Trigonal NaScCdF6 from first principles

This crystal was derived from NaLaCdF6 (P3; itself a constructed crystal) by replacing La by Sc.

Method
We optimised the atoms and lattice with plane-wave r2SCAN in our DFT code, keeping the symmetry. We then ran the hybrid HSE06 (our DFT code) on the result. For comparison we relaxed it with PBEsol (our DFT code).

Computing times, on virtual CPUs of a shared AMD EPYC server
Method | k-points | One run
r2SCAN (our DFT code) | 5×5×7 | 26 s on 1 CPU
PBEsol (our DFT code) | 5×5×7 | 19 s on 1 CPU
HSE06 (our DFT code) | 3×3×4 | 37 s on 1 CPU
DD-RSH-CAM+SOC (our DFT code) | 3×3×4 | 3.2 min on 2 CPUs
HSE06+BSE (VASP) | 4×4×5 | not given
One run is the wall time to compute the 9-atom cell from scratch, at fixed geometry with those k-points, plus any analysis of its bands, orbitals and charges, which differs between methods. One run of DD-RSH-CAM+SOC (our DFT code) leaves out the run for its permittivity. The time of a method with +BSE in its name includes its semilocal bands and screening, but not the run whose gap it borrows.

Structure
The crystal is trigonal (P3). Its primitive cell in JSON:
{"lattice_angstrom": [[5.864, 0.0, 0.0], [-2.932, 5.0784, 0.0], [0.0, 0.0, 3.3199]], "species": ["F", "F", "F", "F", "F", "F", "Na", "Cd", "Sc"], "fractional": [[0.0993, 0.4153, 0.8017], [0.5847, 0.684, 0.8017], [0.316, 0.9007, 0.8017], [0.3671, 0.3096, 0.3012], [0.6904, 0.0575, 0.3012], [0.9425, 0.6329, 0.3012], [0.0, 0.0, 0.9013], [0.6667, 0.3333, 0.7985], [0.3333, 0.6667, 0.3035]]}

Properties
Band gap (eV): r2SCAN gives 6.12, HSE06 gives 7.54, PBEsol gives 5.14
Formation energy (eV/atom): r2SCAN gives −3.378, PBEsol gives −3.071
Volume per atom (Å³): r2SCAN gives 10.99, PBEsol gives 11.00
Bulk modulus (GPa): PBEsol gives 80
Harmonic-mean electron mass (m_e): r2SCAN gives 0.636, PBEsol gives 0.602

In r2SCAN the gap is nearly direct; the valence edge is mainly F p. The hybrid DD-RSH-CAM+SOC in our DFT code disagrees on the band gap, giving 11.08 eV. Excitons were added by the Bethe-Salpeter equation (HSE06+BSE, in VASP), on PBEsol bands moved rigidly to the gap of HSE06. In tests, such excitons' binding energies lay up to 35% above those of published calculations. The ions are held still. In a polar crystal their screening weakens the real binding, at times severalfold if it is well under 1 eV. The equation's k-mesh and limited bands can put its refractive index 5% off, or 10% near the absorption edge. HSE06's gap is often 1 to 3 eV too narrow in a wide-gap crystal, and about 1 eV in a thin film, which puts the excitons too low by as much, and an index up to 15% too high. In HSE06+BSE, the lowest direct exciton's binding energy is 1.13 eV and the mean refractive index at 589 nm is 1.70. The binding energy counts from the smallest direct gap, and that exciton is dark or weak.

Stability
At 0 K, r2SCAN finds no imaginary vibration at the zone centre.